Relaxed point defects in HfGeTe4 (Cmc21)

Each is one defect in a periodic cell, named by the atoms that it adds and removes. Nearby atoms may have rearranged, and its site needn't be the most stable one. Unless it was free, the lattice is the bulk crystal's, which may come from another functional.

One interstitial Hf atom (Ge8Hf9Te32, charge -2), loosely relaxed in r2SCAN+rVV10:
49
Lattice="5.9941 8.0771 0 3.996 0 11.0281 9.9901 -8.0771 0" pbc="T T T"
Hf 10.103 -5.731 0.035
Hf 3.936 2.359 0.006
Ge 8.03 4.642 1.677
Te 6.081 1.731 2.049
Ge 6.172 -3.9 2.069
Ge 9.978 -3.728 2.095
Ge 13.897 -3.741 2.105
Te 13.997 1.648 2.066
Te 10.012 1.667 2.055
Te 12.046 -5.983 2.213
Hf 1.981 -0.772 2.214
Te 7.999 -1.993 2.501
Te 11.923 -1.975 2.533
Te 4.438 -1.876 2.486
Te 15.432 -1.612 2.635
Te 7.93 3.857 4.455
Te 9.966 -4.458 4.712
Te 11.913 3.583 4.696
Te 14.056 -4.341 4.768
Te 2.005 -0.142 4.92
Te 5.99 -0.311 5.177
Te 9.944 -0.334 5.201
Te 13.918 -0.292 5.324
Hf 7.935 -2.5 5.504
Hf 9.918 5.733 5.511
Hf 11.961 -2.464 5.58
Hf 16.045 -2.262 5.603
Te 5.983 -1.744 7.547
Ge 12.023 -4.431 7.614
Te 9.923 -1.687 7.613
Ge 13.979 3.627 7.552
Ge 6.019 3.747 7.581
Ge 9.934 3.713 7.562
Te 13.956 -1.631 7.75
Te 8.027 6.117 7.744
Te 13.998 -6.174 8.024
Te 11.989 1.921 8.045
Te 15.998 1.908 7.991
Te 7.958 1.951 7.993
Te 12.041 -3.712 10.213
Te 15.974 -3.66 10.211
Te 10.025 4.379 10.209
Te 14.07 4.42 10.161
Te 5.996 0.118 10.516
Te 14.024 0.209 10.703
Te 10.008 0.279 10.723
Te 18.014 0.267 10.651
Hf 12.049 2.42 11.022
Hf 16.011 2.378 10.973

One interstitial Hf atom (Ge8Hf9Te32, charge -4), relaxed in r2SCAN+rVV10:
49
Lattice="5.9941 8.0771 0 3.996 0 11.0281 9.9901 -8.0771 0" pbc="T T T"
Hf 10.075 -5.772 0.015
Hf 4.044 2.303 0.045
Hf 7.948 2.326 0.021
Hf 12.032 2.361 0.02
Te 12.022 -6.183 2.146
Ge 9.934 -3.717 2.063
Ge 13.992 -3.694 2.086
Ge 6.003 -3.64 2.058
Te 10.046 1.649 2.133
Te 14.018 1.611 2.128
Ge 7.929 4.44 2.122
Te 3.987 -1.739 2.155
Te 6.057 1.955 2.183
Te 7.964 -1.903 2.492
Te 11.925 -1.987 2.552
Te 5.99 6.186 2.594
Hf 4.001 0.65 3.69
Te 9.888 -4.503 4.665
Te 14.022 -4.448 4.726
Te 11.842 3.754 4.665
Te 8.099 3.807 4.762
Te 13.895 -0.392 5.244
Te 9.971 -0.344 5.235
Te 6.091 -0.169 5.161
Te 7.894 7.935 5.178
Hf 11.888 -2.568 5.537
Hf 7.928 -2.462 5.547
Hf 16.058 -2.404 5.658
Hf 10.021 5.886 5.77
Ge 13.939 3.57 7.533
Ge 11.987 -4.55 7.563
Te 9.963 -1.868 7.559
Te 13.93 -1.763 7.65
Ge 6.015 3.642 7.643
Ge 9.964 3.713 7.65
Te 6.092 -2.13 7.779
Te 8.001 6.064 7.893
Te 13.992 -6.243 8.065
Te 16.007 1.8 8.064
Te 7.965 1.899 8.067
Te 11.969 1.86 8.054
Te 12.035 -3.755 10.185
Te 15.952 -3.72 10.243
Te 14.057 4.267 10.172
Te 6.014 0.277 10.332
Te 10.028 0.291 10.334
Te 10.024 4.357 10.271
Te 17.997 0.178 10.73
Te 13.995 0.218 10.772

One interstitial Hf atom (Ge8Hf9Te32, charge +3, atomic moments summing to 0.6 μB), relaxed in r2SCAN+rVV10:
49
Lattice="5.9941 8.0771 0 3.996 0 11.0281 9.9901 -8.0771 0" pbc="T T T"
Hf 10.015 -5.662 0.007
Hf 8.014 2.413 0.018
Hf 4.032 2.425 0.073
Ge 5.973 -3.663 1.908
Ge 9.986 -3.699 2.027
Te 10.046 1.597 1.973
Ge 8.013 4.401 2.008
Ge 13.965 -3.724 2.125
Te 2.029 1.62 2.106
Te 6.038 1.597 2.103
Te 14.015 1.643 2.07
Te 7.967 -1.969 2.462
Te 11.99 -1.959 2.463
Te 3.98 -1.94 2.466
Te 5.992 6.102 2.552
Te 9.96 -4.453 4.643
Te 11.995 3.652 4.625
Te 13.977 -4.504 4.713
Te 7.93 3.635 4.666
Te 9.99 -0.322 4.933
Te 5.978 -0.296 5.161
Te 13.947 -0.32 5.177
Te 7.964 7.756 5.164
Hf 11.984 -2.493 5.485
Hf 8.001 -2.442 5.499
Hf 9.969 5.706 5.473
Hf 15.902 -2.438 5.556
Hf 9.991 2.216 5.988
Ge 14.096 3.705 7.548
Ge 11.994 -4.428 7.56
Te 9.972 -1.871 7.581
Te 13.904 -1.669 7.607
Te 6.042 -1.631 7.6
Ge 5.909 3.697 7.612
Te 7.901 6.438 7.615
Ge 10.002 4.163 7.851
Te 13.999 -6.176 8.042
Te 16.002 1.912 7.984
Te 11.948 2.007 8.026
Te 8.022 2.007 8.057
Te 12.058 -3.66 10.168
Te 16.069 -3.662 10.205
Te 14 4.402 10.158
Te 10.027 4.536 10.399
Te 14.012 0.262 10.592
Te 18.019 0.249 10.725
Te 6.043 0.28 10.729
Te 10.031 0.276 10.715
Hf 16.029 2.403 10.964

One interstitial Hf atom (Ge8Hf9Te32, charge -1, atomic moments summing to 0.6 μB), loosely relaxed in r2SCAN+rVV10:
49
Lattice="5.9941 8.0771 0 3.996 0 11.0281 9.9901 -8.0771 0" pbc="T T T"
Hf 10.097 -5.731 0.023
Ge 8.024 4.567 1.803
Te 6.057 1.712 2.049
Ge 6.221 -3.93 2.09
Ge 13.827 -3.782 2.105
Ge 9.962 -3.721 2.089
Te 14.005 1.611 2.079
Te 10.014 1.661 2.065
Te 12.006 -5.967 2.208
Hf 2.001 -0.736 2.29
Te 7.992 -1.976 2.509
Te 11.909 -1.963 2.52
Te 4.403 -1.941 2.474
Te 15.506 -1.733 2.579
Te 7.943 3.783 4.498
Te 9.953 -4.454 4.714
Te 11.917 3.609 4.715
Te 14.053 -4.341 4.756
Te 2.007 -0.088 4.971
Te 5.99 -0.303 5.135
Te 9.948 -0.315 5.2
Te 13.924 -0.28 5.289
Hf 7.95 -2.474 5.512
Hf 9.894 5.734 5.501
Hf 11.952 -2.459 5.562
Hf 16.056 -2.281 5.577
Te 5.957 -1.675 7.524
Ge 12.013 -4.437 7.601
Te 9.935 -1.663 7.613
Ge 6.023 3.733 7.563
Ge 9.94 3.732 7.571
Ge 13.981 3.656 7.569
Te 13.958 -1.645 7.685
Te 8.003 6.125 7.728
Te 13.992 -6.174 8.03
Te 11.99 1.943 8.043
Te 15.989 1.914 7.989
Te 7.978 1.958 7.985
Te 12.061 -3.708 10.205
Te 15.967 -3.667 10.188
Te 10.024 4.397 10.209
Te 14.081 4.435 10.186
Te 6.034 0.094 10.561
Te 18.028 0.272 10.644
Te 14.022 0.238 10.707
Te 10.03 0.298 10.704
Hf 7.928 2.368 11.016
Hf 12.038 2.445 11.011
Hf 16.016 2.387 10.971

One interstitial Hf atom (Ge8Hf9Te32, charge -3, atomic moments summing to 0.6 μB), relaxed in r2SCAN+rVV10:
49
Lattice="5.9941 8.0771 0 3.996 0 11.0281 9.9901 -8.0771 0" pbc="T T T"
Hf 10.069 -5.754 0.001
Hf 4.056 2.331 0.024
Hf 7.952 2.33 0.019
Hf 12.027 2.366 0.019
Te 12.031 -6.182 2.104
Ge 6.036 -3.673 2.079
Ge 9.939 -3.712 2.066
Te 10.041 1.626 2.131
Te 14.028 1.605 2.119
Ge 4.006 4.384 2.072
Ge 7.912 4.41 2.133
Te 6.054 1.904 2.177
Te 4.01 -1.812 2.297
Te 11.935 -1.991 2.549
Te 7.966 -1.905 2.502
Te 5.985 6.174 2.582
Hf 4.003 0.649 3.71
Te 9.89 -4.508 4.667
Te 14.018 -4.458 4.71
Te 11.871 3.734 4.689
Te 8.081 3.772 4.766
Te 7.853 7.905 5.116
Te 13.892 -0.398 5.232
Te 9.977 -0.336 5.233
Te 6.103 -0.124 5.22
Hf 11.881 -2.564 5.537
Hf 7.939 -2.456 5.553
Hf 16.046 -2.417 5.641
Hf 10.007 5.875 5.708
Ge 11.966 -4.533 7.576
Te 9.946 -1.844 7.567
Te 13.925 -1.754 7.64
Ge 13.959 3.584 7.55
Ge 6.007 3.652 7.633
Ge 9.966 3.711 7.634
Te 6.035 -2.102 7.772
Te 8.014 6.081 7.862
Te 13.972 -6.222 8.047
Te 15.989 1.812 8.059
Te 7.966 1.903 8.061
Te 11.985 1.87 8.059
Te 12.033 -3.743 10.192
Te 15.965 -3.705 10.222
Te 14.05 4.294 10.195
Te 10.032 0.291 10.341
Te 10.038 4.376 10.268
Te 6.046 0.272 10.368
Te 18.005 0.19 10.725
Te 13.998 0.22 10.777

One interstitial Ge atom (Ge9Hf8Te32, charge +2), relaxed in r2SCAN+rVV10:
49
Lattice="5.9941 8.0771 0 3.996 0 11.0281 9.9901 -8.0771 0" pbc="T T T"
Hf 8.039 2.449 0.01
Hf 4.03 2.451 0.059
Ge 5.96 -3.658 1.919
Ge 9.987 -3.716 2.032
Te 10.057 1.651 2.017
Ge 8.002 4.442 1.985
Te 2.014 1.637 2.094
Te 6.056 1.633 2.096
Te 14.013 1.656 2.054
Ge 3.992 4.35 2.109
Te 7.971 -1.976 2.426
Te 12 -1.976 2.439
Te 3.978 -1.904 2.434
Te 5.972 6.137 2.514
Te 11.978 3.632 4.547
Te 9.973 -4.499 4.629
Te 7.894 3.661 4.591
Te 13.992 -4.509 4.689
Te 9.955 -0.516 4.934
Te 5.974 -0.333 5.138
Te 13.923 -0.319 5.172
Te 7.962 7.751 5.155
Hf 7.957 -2.513 5.463
Hf 12.001 -2.527 5.481
Hf 15.91 -2.425 5.544
Hf 9.964 5.665 5.465
Ge 9.889 2.167 5.906
Te 9.968 -1.663 7.496
Ge 14.043 3.658 7.518
Ge 11.994 -4.437 7.557
Te 6.016 -1.668 7.571
Te 13.914 -1.662 7.598
Ge 5.939 3.701 7.59
Te 7.944 6.416 7.588
Ge 10.048 3.963 7.791
Te 13.993 -6.16 8.018
Te 15.999 1.901 7.988
Te 12.001 1.99 8.039
Te 7.97 1.988 8.064
Te 12.062 -3.641 10.146
Te 14.048 4.432 10.118
Te 16.069 -3.636 10.188
Te 10.06 4.536 10.338
Te 6.066 0.303 10.71
Te 10.041 0.318 10.708
Te 14.027 0.274 10.662
Te 18.036 0.266 10.704
Hf 14.018 -5.646 11.017
Hf 16.033 2.425 10.965

One interstitial Ge atom (Ge9Hf8Te32, charge +4), loosely relaxed in r2SCAN+rVV10:
49
Lattice="5.9941 8.0771 0 3.996 0 11.0281 9.9901 -8.0771 0" pbc="T T T"
Hf 9.982 -5.666 0.038
Hf 12.094 2.249 0.118
Te 3.967 -2.094 1.513
Te 6.008 1.489 2.017
Ge 7.898 4.256 1.977
Ge 6.076 -3.797 2.052
Ge 9.945 -3.753 2.104
Te 14.086 1.529 2.143
Te 10.018 1.557 2.114
Ge 13.825 -3.906 2.192
Te 2.091 1.621 2.203
Te 7.968 -1.987 2.498
Te 11.977 -2.039 2.539
Te 6.117 6.271 2.564
Ge 8.482 7.056 3.612
Te 9.919 -4.53 4.705
Te 11.831 3.641 4.66
Te 7.981 3.846 4.675
Te 13.995 -4.47 4.804
Te 5.845 -0.29 5.118
Te 9.875 -0.337 5.159
Te 13.762 -0.319 5.189
Hf 11.913 -2.493 5.54
Hf 7.928 -2.441 5.461
Hf 15.872 -2.353 5.616
Hf 10.018 5.625 5.645
Te 17.333 0.336 5.864
Ge 13.834 3.616 7.355
Te 9.908 -1.714 7.569
Te 6.038 -1.574 7.595
Ge 10.007 3.661 7.631
Te 8.044 6.418 7.645
Ge 12.013 -4.348 7.666
Te 13.904 -1.59 7.652
Ge 5.975 3.754 7.674
Te 11.945 1.868 7.986
Te 7.976 1.99 7.987
Te 14.015 -6.101 8.096
Te 15.906 2.006 8.103
Te 14.2 4.163 10.103
Te 10.174 4.454 10.214
Te 12.037 -3.686 10.283
Te 16.064 -3.649 10.297
Te 10.073 0.228 10.571
Te 6.101 0.38 10.728
Te 14.058 0.143 10.771
Te 18.1 0.165 10.755
Hf 12.022 2.294 11.002
Hf 8.12 2.459 10.973

One interstitial Ge atom (Ge9Hf8Te32, charge -2), relaxed in r2SCAN+rVV10:
49
Lattice="5.9941 8.0771 0 3.996 0 11.0281 9.9901 -8.0771 0" pbc="T T T"
Hf 10.073 -5.656 0.011
Hf 3.912 2.45 0.029
Hf 8.006 2.386 0.031
Ge 2.055 -0.361 1.967
Ge 6.122 -3.873 2.098
Ge 13.874 -3.679 2.101
Ge 9.919 -3.631 2.071
Te 5.937 1.643 2.143
Te 10.043 1.616 2.107
Te 14.054 1.576 2.08
Ge 7.967 4.27 2.142
Te 11.941 -5.848 2.227
Te 4.112 -2.129 2.525
Te 7.898 -1.931 2.529
Te 11.942 -1.902 2.536
Te 5.938 6.076 2.591
Te 9.951 -4.386 4.709
Te 11.963 3.567 4.734
Te 14.029 -4.332 4.765
Te 7.974 3.605 4.755
Te 8.038 7.785 4.884
Te 5.98 -0.287 5.186
Te 9.926 -0.285 5.217
Te 13.954 -0.273 5.225
Hf 7.917 -2.47 5.531
Hf 11.947 -2.414 5.561
Hf 16.092 -2.323 5.625
Hf 9.937 5.691 5.559
Te 5.97 -1.785 7.544
Ge 11.998 -4.395 7.576
Te 9.941 -1.634 7.632
Ge 13.986 3.633 7.598
Ge 6.01 3.765 7.624
Ge 9.945 3.755 7.629
Te 13.988 -1.6 7.659
Te 8.038 6.172 7.787
Te 13.984 -6.13 8.016
Te 16.013 1.905 8.002
Te 11.975 1.929 8.087
Te 7.975 1.998 8.067
Te 12.02 -3.672 10.203
Te 15.956 -3.581 10.208
Te 14.046 4.365 10.23
Te 6.034 0.361 10.292
Te 10.06 4.398 10.274
Te 14.026 0.239 10.726
Te 18.056 0.227 10.657
Te 9.981 0.276 10.769
Hf 16.058 2.37 11.013

One interstitial Ge atom (Ge9Hf8Te32, charge -4), loosely relaxed in r2SCAN+rVV10:
49
Lattice="5.9941 8.0771 0 3.996 0 11.0281 9.9901 -8.0771 0" pbc="T T T"
Hf 7.956 2.336 0.012
Hf 12.068 2.286 0.013
Hf 4.088 2.441 0.056
Te 4.069 -1.91 1.872
Te 11.864 -6.241 2.022
Ge 9.903 -3.668 2.042
Ge 6.038 -3.77 2.079
Ge 14.019 -3.652 2.099
Te 10.024 1.603 2.113
Te 14.001 1.728 2.149
Ge 7.939 4.411 2.105
Te 6.111 2.033 2.174
Te 7.914 -1.928 2.513
Te 11.938 -1.948 2.536
Te 6.005 6.194 2.565
Ge 4.072 0.236 3.414
Te 9.923 -4.45 4.66
Te 14.037 -4.378 4.723
Te 11.845 3.736 4.713
Te 8.101 3.81 4.758
Te 9.927 -0.349 5.199
Te 13.94 -0.316 5.219
Te 5.921 -0.209 5.234
Te 8.084 7.857 5.176
Hf 11.936 -2.505 5.524
Hf 7.891 -2.442 5.592
Hf 16.069 -2.371 5.638
Hf 10.008 5.845 5.904
Ge 13.974 3.551 7.523
Ge 11.972 -4.506 7.561
Te 9.97 -1.807 7.568
Te 13.941 -1.691 7.635
Ge 6.018 3.69 7.634
Ge 9.979 3.709 7.712
Te 6.122 -2.057 7.925
Te 7.925 6.053 7.926
Te 13.976 -6.189 8.031
Te 16.029 1.775 8.007
Te 11.955 1.87 8.043
Te 7.966 1.935 8.083
Te 11.963 -3.66 10.166
Te 15.919 -3.686 10.235
Te 14.085 4.182 10.153
Te 10.048 4.426 10.295
Te 9.967 0.322 10.431
Te 18.034 0.209 10.574
Te 6.024 0.313 10.727
Te 14.001 0.176 10.772
Hf 13.895 -5.66 10.999

One interstitial Ge atom (Ge9Hf8Te32, charge +1, atomic moments summing to 0.6 μB), relaxed in r2SCAN+rVV10:
49
Lattice="5.9941 8.0771 0 3.996 0 11.0281 9.9901 -8.0771 0" pbc="T T T"
Hf 4.04 2.425 0.058
Ge 5.96 -3.663 1.939
Ge 9.988 -3.712 2.035
Te 10.052 1.741 1.974
Ge 7.984 4.42 2
Te 2.011 1.629 2.098
Te 6.058 1.604 2.082
Te 14.001 1.665 2.062
Ge 3.997 4.325 2.108
Te 7.963 -1.976 2.431
Te 12.018 -1.987 2.424
Te 3.968 -1.92 2.446
Te 5.964 6.119 2.519
Te 9.977 -4.479 4.636
Te 7.936 3.637 4.615
Te 11.983 3.659 4.583
Te 13.961 -4.473 4.706
Te 9.951 -0.487 4.679
Te 5.972 -0.317 5.154
Te 13.94 -0.304 5.183
Te 7.958 7.748 5.161
Hf 8.012 -2.447 5.494
Hf 11.95 -2.448 5.501
Hf 15.918 -2.44 5.541
Hf 9.97 5.664 5.485
Ge 9.947 1.975 5.901
Ge 14.057 3.717 7.534
Ge 11.983 -4.383 7.569
Te 9.986 -1.769 7.582
Te 6.021 -1.64 7.587
Te 13.932 -1.649 7.606
Ge 5.945 3.684 7.582
Te 7.943 6.42 7.592
Ge 10.035 3.916 7.754
Te 13.989 -6.155 8.024
Te 15.998 1.948 7.989
Te 12.007 1.993 8.03
Te 7.986 1.977 8.061
Te 14.002 4.437 10.134
Te 16.074 -3.66 10.186
Te 12.073 -3.63 10.17
Te 10.033 4.516 10.313
Te 6.048 0.298 10.708
Te 10.041 0.284 10.685
Te 14.025 0.279 10.67
Te 18.02 0.277 10.71
Hf 14.013 -5.649 11.022
Hf 12.018 2.447 11.025
Hf 16.021 2.453 10.96

One interstitial Ge atom (Ge9Hf8Te32, charge +3, atomic moments summing to 0.6 μB), loosely relaxed in r2SCAN+rVV10:
49
Lattice="5.9941 8.0771 0 3.996 0 11.0281 9.9901 -8.0771 0" pbc="T T T"
Hf 10.033 -5.657 0.04
Hf 12.107 2.257 0.115
Te 3.97 -2.108 1.586
Te 6.009 1.508 2.037
Ge 7.913 4.231 2.025
Ge 6.093 -3.808 2.06
Ge 9.963 -3.729 2.088
Te 14.12 1.528 2.136
Te 10.037 1.55 2.115
Te 2.117 1.724 2.148
Ge 13.904 -3.791 2.179
Te 7.961 -1.98 2.497
Te 11.969 -2.002 2.539
Te 6.122 6.222 2.565
Ge 2.512 -0.949 3.639
Te 9.906 -4.51 4.698
Te 11.842 3.621 4.658
Te 7.956 3.712 4.693
Te 13.969 -4.457 4.789
Te 5.816 -0.3 5.118
Te 9.86 -0.331 5.176
Te 13.775 -0.339 5.185
Hf 11.907 -2.491 5.539
Hf 7.917 -2.447 5.467
Hf 15.915 -2.384 5.579
Hf 9.985 5.596 5.598
Te 17.332 0.358 5.846
Ge 13.829 3.619 7.378
Te 9.902 -1.715 7.579
Te 6.003 -1.613 7.58
Te 13.936 -1.609 7.641
Ge 9.975 3.645 7.624
Te 8.041 6.425 7.611
Ge 12.015 -4.348 7.664
Ge 5.981 3.744 7.654
Te 11.935 1.869 7.995
Te 7.96 1.956 8.015
Te 14.015 -6.101 8.094
Te 15.904 2.01 8.101
Te 14.192 4.177 10.127
Te 10.16 4.428 10.213
Te 12.04 -3.692 10.28
Te 16.059 -3.623 10.267
Te 10.047 0.24 10.598
Te 18.107 0.173 10.749
Te 6.083 0.342 10.711
Te 14.051 0.154 10.762
Hf 12.016 2.302 11.013
Hf 8.07 2.455 11.004

One interstitial Ge atom (Ge9Hf8Te32, charge -1, atomic moments summing to 0.6 μB), relaxed in r2SCAN+rVV10:
49
Lattice="5.9941 8.0771 0 3.996 0 11.0281 9.9901 -8.0771 0" pbc="T T T"
Hf 10.077 -5.642 0.023
Hf 3.914 2.442 0.041
Hf 7.999 2.401 0.022
Ge 2.069 -0.352 1.983
Ge 6.132 -3.86 2.09
Ge 13.871 -3.678 2.097
Ge 9.922 -3.61 2.073
Te 5.942 1.636 2.132
Te 10.038 1.621 2.102
Te 14.065 1.592 2.083
Ge 7.968 4.273 2.134
Te 11.937 -5.82 2.245
Te 4.113 -2.13 2.513
Te 7.899 -1.916 2.534
Te 11.951 -1.894 2.534
Te 5.945 6.084 2.568
Te 9.95 -4.387 4.707
Te 7.968 3.583 4.741
Te 11.978 3.557 4.719
Te 14.02 -4.348 4.75
Te 8.041 7.747 4.964
Te 5.967 -0.314 5.199
Te 9.93 -0.289 5.222
Te 13.97 -0.28 5.228
Hf 7.931 -2.47 5.53
Hf 9.95 5.631 5.54
Hf 11.949 -2.416 5.557
Hf 16.057 -2.361 5.599
Ge 11.992 -4.391 7.589
Te 5.972 -1.766 7.551
Te 9.938 -1.645 7.631
Ge 13.993 3.64 7.595
Ge 9.959 3.716 7.628
Ge 6.001 3.758 7.617
Te 13.976 -1.611 7.651
Te 8.032 6.312 7.709
Te 13.999 -6.118 8.016
Te 16.012 1.906 8.013
Te 11.972 1.932 8.073
Te 7.963 1.984 8.066
Te 12.027 -3.667 10.21
Te 15.974 -3.579 10.202
Te 14.043 4.375 10.222
Te 10.034 4.406 10.256
Te 6.019 0.281 10.386
Te 14.015 0.249 10.726
Te 18.058 0.234 10.692
Te 9.977 0.286 10.754
Hf 16.053 2.379 11.018

One interstitial Ge atom (Ge9Hf8Te32, charge -3, atomic moments summing to 0.6 μB), loosely relaxed in r2SCAN+rVV10:
49
Lattice="5.9941 8.0771 0 3.996 0 11.0281 9.9901 -8.0771 0" pbc="T T T"
Hf 7.944 2.332 0.016
Hf 12.034 2.312 0.014
Hf 4.086 2.426 0.055
Te 4.059 -1.905 1.885
Te 11.859 -6.269 2.025
Ge 9.906 -3.657 2.041
Ge 6.028 -3.741 2.065
Ge 14.008 -3.676 2.104
Te 10.021 1.603 2.106
Te 14.016 1.635 2.098
Ge 7.926 4.397 2.127
Te 6.111 2.01 2.187
Te 11.934 -1.954 2.52
Te 7.915 -1.909 2.514
Te 5.999 6.179 2.571
Ge 4.122 0.248 3.442
Te 9.919 -4.49 4.648
Te 14.028 -4.391 4.725
Te 11.854 3.728 4.695
Te 8.118 3.831 4.775
Te 9.927 -0.349 5.2
Te 13.92 -0.324 5.214
Te 8.077 7.827 5.215
Te 5.961 -0.216 5.259
Hf 11.92 -2.517 5.507
Hf 7.921 -2.459 5.576
Hf 16.036 -2.379 5.621
Hf 10.053 5.827 5.891
Ge 13.966 3.554 7.524
Ge 11.971 -4.491 7.558
Te 9.976 -1.817 7.559
Te 13.939 -1.696 7.623
Ge 6.02 3.709 7.634
Ge 9.995 3.704 7.705
Te 6.137 -2.057 7.911
Te 7.965 6.161 7.916
Te 13.99 -6.158 8.037
Te 16.015 1.804 8.022
Te 11.944 1.865 8.043
Te 7.974 1.944 8.085
Te 11.95 -3.667 10.165
Te 15.951 -3.674 10.229
Te 14.061 4.206 10.154
Te 10.02 4.429 10.288
Te 9.947 0.322 10.411
Te 18.021 0.196 10.675
Te 6.002 0.324 10.702
Te 13.985 0.184 10.764
Hf 13.919 -5.628 10.995

One interstitial Te atom (Ge8Hf8Te33, charge +2), loosely relaxed in r2SCAN+rVV10:
49
Lattice="5.9941 8.0771 0 3.996 0 11.0281 9.9901 -8.0771 0" pbc="T T T"
Hf 3.957 2.447 0.016
Hf 7.948 2.259 0.051
Hf 12.086 2.259 0.177
Te 3.864 -2.153 1.638
Te 11.935 -6.235 2.038
Ge 9.931 -3.678 2.034
Ge 6.043 -3.796 2.117
Ge 13.929 -3.702 2.077
Te 5.895 1.494 2.1
Te 14.104 1.54 2.128
Ge 7.806 4.158 2.08
Te 9.971 1.522 2.15
Te 5.958 6.079 2.439
Te 7.912 -1.962 2.542
Te 11.93 -1.975 2.512
Te 2.724 -0.842 4.013
Te 9.995 -4.509 4.679
Te 14.077 -4.389 4.724
Te 11.953 3.543 4.707
Te 8.057 3.565 4.689
Te 13.842 -0.33 5.123
Te 9.946 -0.347 5.196
Te 6.011 -0.394 5.33
Hf 16.122 -2.312 5.446
Hf 8.005 -2.493 5.498
Hf 11.974 -2.486 5.501
Hf 10.113 5.493 5.714
Te 17.244 0.538 6.08
Ge 13.779 3.591 7.374
Te 9.97 -1.746 7.589
Te 14.06 -1.585 7.576
Ge 6.025 3.805 7.572
Te 8.128 6.449 7.632
Ge 12.08 -4.292 7.661
Te 6.098 -1.775 7.731
Ge 9.933 3.564 7.702
Te 14.058 -6.054 8.048
Te 11.926 1.826 8.061
Te 7.914 1.92 8.055
Te 15.903 2.084 8.205
Te 16.024 -3.58 10.193
Te 14.122 4.143 10.204
Te 11.984 -3.649 10.286
Te 10.105 4.373 10.253
Te 9.963 0.228 10.656
Te 18.096 0.211 10.731
Te 5.998 0.309 10.749
Te 14.042 0.16 10.773
Hf 14.008 -5.591 11.01

One interstitial Te atom (Ge8Hf8Te33, charge +4), loosely relaxed in r2SCAN+rVV10:
49
Lattice="5.9941 8.0771 0 3.996 0 11.0281 9.9901 -8.0771 0" pbc="T T T"
Hf 7.966 2.554 0.031
Hf 12.02 2.572 0.021
Hf 9.947 -5.808 0.059
Hf 4.102 2.224 0.181
Te 11.95 -2.221 1.495
Ge 9.884 -3.92 2.132
Te 13.881 1.54 2.096
Te 9.921 2.025 2.138
Ge 4.096 4.262 2.086
Ge 7.878 4.481 2.068
Ge 5.85 -3.696 2.213
Te 1.996 1.539 2.173
Te 6.143 1.555 2.162
Te 3.929 -1.903 2.581
Te 5.862 6.177 2.557
Te 8.248 -1.794 2.727
Te 10.864 -0.795 3.817
Te 13.846 -4.513 4.686
Te 7.886 3.643 4.696
Te 9.898 -4.473 4.789
Te 11.956 3.698 4.808
Te 5.735 -0.297 5.221
Te 7.786 7.799 5.247
Te 13.807 -0.288 5.257
Hf 15.876 -2.44 5.498
Hf 7.933 -2.337 5.646
Hf 9.859 5.643 5.559
Hf 11.98 -2.632 5.679
Te 9.23 0.495 6.003
Ge 5.725 3.592 7.345
Te 10.018 -1.612 7.641
Te 7.841 6.357 7.617
Ge 11.898 -4.483 7.749
Te 13.945 -1.672 7.663
Te 5.914 -1.564 7.676
Ge 10 3.804 7.696
Ge 13.948 3.796 7.702
Te 13.871 -6.242 8.069
Te 11.99 2.042 8.123
Te 15.862 1.951 8.116
Te 7.875 2.051 8.151
Te 16.132 -4.003 10.144
Te 12.163 -3.614 10.281
Te 9.937 4.46 10.311
Te 14.019 4.572 10.279
Te 17.946 0.271 10.654
Te 6.025 0.14 10.821
Te 10.128 0.205 10.782
Te 14.028 0.477 10.862

One interstitial Te atom (Ge8Hf8Te33, charge -2), relaxed in r2SCAN+rVV10:
49
Lattice="5.9941 8.0771 0 3.996 0 11.0281 9.9901 -8.0771 0" pbc="T T T"
Hf 10.037 -5.664 0.043
Hf 8.031 2.428 0.102
Hf 11.953 2.393 0.099
Hf 4.084 2.502 0.079
Te 7.999 -0.38 0.399
Ge 10.031 -3.746 2.12
Ge 13.996 -3.627 2.091
Te 14.037 1.641 2.138
Ge 5.809 -3.805 2.196
Te 2.097 1.684 2.154
Te 6.01 1.976 2.216
Ge 7.95 4.383 2.155
Te 10.03 1.886 2.256
Te 11.891 -1.896 2.49
Te 5.968 6.188 2.533
Te 4.019 -1.894 2.559
Te 7.993 -2.153 2.818
Te 9.968 -4.545 4.739
Te 13.961 -4.453 4.654
Te 11.951 3.638 4.826
Te 7.991 3.721 4.758
Te 5.995 -0.31 5.214
Te 9.938 -0.334 5.223
Te 13.9 -0.241 5.151
Te 7.942 7.821 5.202
Hf 11.971 -2.483 5.445
Hf 15.914 -2.418 5.499
Hf 9.976 5.699 5.585
Hf 8.018 -2.482 5.685
Ge 12.078 -4.429 7.534
Te 13.929 -1.82 7.459
Te 10.125 -1.832 7.58
Ge 5.949 3.732 7.609
Ge 10.004 3.769 7.642
Te 7.926 6.483 7.626
Te 6.001 -1.591 7.694
Ge 13.997 3.691 7.68
Te 16.013 1.947 7.969
Te 7.98 2.019 8.004
Te 14.031 -6.171 8.054
Te 11.974 2.007 8.086
Te 9.664 0.418 10.049
Te 14.281 0.438 9.981
Te 12.016 -3.783 10.201
Te 16.015 -3.626 10.225
Te 10.074 4.501 10.248
Te 14.054 4.467 10.26
Te 6.029 0.294 10.803
Te 18.017 0.256 10.783
